Relaxed point defects in Te10Sr12BiAs3Ca4 (Pm)

Each is one defect in a periodic cell, named by the atoms that it adds and removes. Nearby atoms may have rearranged, and its site needn't be the most stable one. Unless it was free, the lattice is the bulk crystal's, which may come from another functional.

One Te vacancy (As12Bi4Ca16Sr48Te39), relaxed in r2SCAN+rVV10:
119
Lattice="8.2707 -9.5499 0.0028 0 19.0999 0 -2.7457 0 26.9329" pbc="T T T"
Sr 5.52 -4.773 1.898
Sr 5.524 0 1.892
Sr 1.376 2.387 1.887
Sr 5.52 4.773 1.898
Sr 1.376 7.159 1.893
Sr 5.513 9.55 1.9
Sr 1.376 11.941 1.893
Sr 1.376 16.713 1.887
Te 6.896 -7.163 3.796
Te 6.895 -2.381 3.809
Te 2.764 0 3.784
Te 6.895 2.381 3.809
Te 2.763 4.758 3.786
Te 6.896 7.163 3.796
Te 2.732 9.55 3.787
Te 2.763 14.342 3.786
Sr 4.135 -2.36 5.702
Sr 0.018 0 5.707
Sr 4.135 2.36 5.702
Sr 0.023 4.77 5.709
Sr 4.111 7.162 5.675
Sr -0.016 9.55 5.735
Sr 4.111 11.938 5.675
Sr 0.023 14.33 5.709
Te 5.504 -4.77 7.558
Te 1.401 -2.381 7.607
Te 1.401 2.381 7.607
Te 5.504 4.77 7.558
Te 1.377 7.169 7.608
Te 5.504 9.55 7.556
Te 1.377 11.931 7.608
Sr 6.787 -2.346 9.447
Sr 6.787 2.346 9.447
Sr 6.821 -7.162 9.469
Sr 2.885 0 9.468
Sr 2.82 4.781 9.497
Sr 6.821 7.162 9.469
Sr 2.826 9.55 9.499
Sr 2.82 14.319 9.497
Bi 0.01 0 11.381
Bi -0.021 4.791 11.383
Bi -0.008 9.55 11.393
Bi -0.021 14.309 11.383
As 4.159 -2.394 11.472
As 4.159 2.394 11.472
As 4.167 7.166 11.475
As 4.167 11.934 11.475
Ca 5.396 -4.776 12.428
Ca 5.395 0 12.412
Ca 5.396 4.776 12.428
Ca 5.413 9.55 12.425
Ca 1.507 -2.399 12.455
Ca 1.507 2.399 12.455
Ca 1.515 7.163 12.465
Ca 1.515 11.936 12.465
Ca 4.171 -2.389 14.678
Ca 0.004 0 14.684
Ca 4.171 2.389 14.678
Ca -0.004 4.777 14.688
Ca 4.173 7.165 14.682
Ca -0.004 9.55 14.688
Ca 4.173 11.935 14.682
Ca -0.004 14.323 14.688
As 5.514 -4.776 15.535
As 1.408 -2.389 15.529
As 5.512 0 15.53
As 1.408 2.389 15.529
As 5.514 4.776 15.535
As 1.41 7.163 15.533
As 5.52 9.55 15.533
As 1.41 11.937 15.533
Sr 2.772 -4.776 17.407
Sr 2.773 0 17.406
Sr -1.362 2.387 17.416
Sr 2.772 4.776 17.407
Sr -1.365 7.162 17.416
Sr 2.772 9.55 17.407
Sr -1.365 11.938 17.416
Sr -1.362 16.713 17.416
Te 4.151 -2.388 19.303
Te 0.015 0 19.297
Te 4.151 2.388 19.303
Te 0.013 4.775 19.296
Te 4.152 7.163 19.302
Te 0.013 9.55 19.295
Te 4.152 11.937 19.302
Te 0.013 14.325 19.296
Sr 5.528 -4.775 21.21
Sr 1.393 -2.388 21.207
Sr 5.527 0 21.21
Sr 1.393 2.388 21.207
Sr 5.528 4.775 21.21
Sr 1.394 7.163 21.206
Sr 5.528 9.55 21.21
Sr 1.394 11.937 21.206
Te 2.77 -4.775 23.106
Te 2.769 0 23.106
Te -1.364 2.388 23.107
Te 2.77 4.775 23.106
Te -1.363 7.163 23.106
Te 2.769 9.55 23.107
Te -1.363 11.937 23.106
Te -1.364 16.712 23.107
Sr 4.147 -7.162 25.018
Sr 4.148 -2.387 25.016
Sr 0.014 0 25.018
Sr 4.148 2.387 25.016
Sr 0.015 4.775 25.018
Sr 4.147 7.162 25.018
Sr 0.015 9.55 25.019
Sr 0.015 14.325 25.018
Te 5.525 -4.774 26.915
Te 1.394 -2.387 26.916
Te 1.394 2.387 26.916
Te 5.525 4.774 26.915
Te 1.392 7.161 26.92
Te -2.743 9.55 26.912
Te 5.524 9.55 26.916
Te 1.392 11.939 26.92
